Relaxed crystal structures

KV(SO4)2 (R-3), relaxed in r2SCAN:
{"group": "R-3", "cell": {"a": 4.804, "c": 23.681}, "sites": [["K", "3a", 0, 0, 0], ["V", "3b", 0, 0, 0.5], ["S", "6c", 0, 0, 0.238], ["O", "6c", 0, 0, 0.2992], ["O", "18f", 0.0282, 0.3904, 0.8833]]}

KVOF3 (Cmc21), relaxed in r2SCAN:
{"group": "Cmc2_1", "cell": {"a": 3.861, "b": 14.836, "c": 6.132}, "sites": [["K", "4a", 0.5, 0.3425, 0.43], ["V", "4a", 0, 0.409, -0.0938], ["O", "4a", 0, 0.3494, 0.1214], ["F", "4a", 0, 0.3133, 0.7035], ["F", "4a", 0, 0.4738, 0.5357], ["F", "4a", 0.5, 0.4254, 0.8511]]}

KTl2CrF6 (Fm-3m), relaxed in r2SCAN:
{"group": "Fm-3m", "cell": {"a": 8.798}, "sites": [["Cr", "4a", 0, 0, 0], ["K", "4b", 0.5, 0.5, 0.5], ["Tl", "8c", 0.25, 0.25, 0.25], ["F", "24e", 0.2169, 0, 0]]}

K2CuMnF8 (P4/m), relaxed in r2SCAN:
{"group": "P4/m", "cell": {"a": 5.267, "c": 6.162}, "sites": [["Mn", "1a", 0, 0, 0], ["Cu", "1c", 0.5, 0.5, 0], ["K", "2f", 0, 0.5, 0.5], ["F", "4j", 0.3052, 0.1579, 0], ["F", "2g", 0, 0, 0.2947], ["F", "2h", 0.5, 0.5, 0.2969]]}

K2CuNiF6 (I4/mmm), relaxed in r2SCAN:
{"group": "I4/mmm", "cell": {"a": 5.755, "c": 7.804}, "sites": [["Ni", "2a", 0, 0, 0], ["Cu", "2b", 0, 0, 0.5], ["K", "4d", 0, 0.5, 0.25], ["F", "4e", 0, 0, 0.2578], ["F", "8h", 0.2433, 0.2433, 0]]}

KNiCl3 (R-3), relaxed in r2SCAN:
{"group": "R-3", "cell": {"a": 6.435, "c": 20.685}, "sites": [["K", "6c", 0, 0, 0.3494], ["Ni", "6c", 0, 0, 0.1656], ["Cl", "18f", 0.3314, 0.0433, 0.2321]]}

K2NaNiF6 (I4/mmm), relaxed in r2SCAN:
{"group": "I4/mmm", "cell": {"a": 5.691, "c": 8.38}, "sites": [["Ni", "2a", 0, 0, 0], ["Na", "2b", 0, 0, 0.5], ["K", "4d", 0, 0.5, 0.25], ["F", "4e", 0, 0, 0.2375], ["F", "8h", 0.2253, 0.2253, 0]]}

K2MgCoF6 (Fm-3m), relaxed in r2SCAN:
{"group": "Fm-3m", "cell": {"a": 8.037}, "sites": [["K", "8c", 0.25, 0.25, 0.25], ["Mg", "4a", 0, 0, 0], ["Co", "4b", 0.5, 0.5, 0.5], ["F", "24e", 0.2467, 0, 0]]}

KTl2CrCl6 (R-3), relaxed in r2SCAN:
{"group": "R-3", "cell": {"a": 7.709, "c": 16.679}, "sites": [["Cr", "3a", 0, 0, 0], ["K", "3b", 0, 0, 0.5], ["Tl", "6c", 0, 0, 0.2372], ["Cl", "18f", 0.2175, -0.0552, 0.0819]]}

KTiF4 (Cmcm), relaxed in r2SCAN:
{"group": "Cmcm", "cell": {"a": 4.049, "b": 11.923, "c": 7.816}, "sites": [["Ti", "4a", 0, 0, 0], ["K", "4c", 0, 0.2737, 0.25], ["F", "4b", 0, 0.5, 0], ["F", "4c", 0, 0.0437, 0.25], ["F", "8f", 0, 0.1546, 0.9455]]}
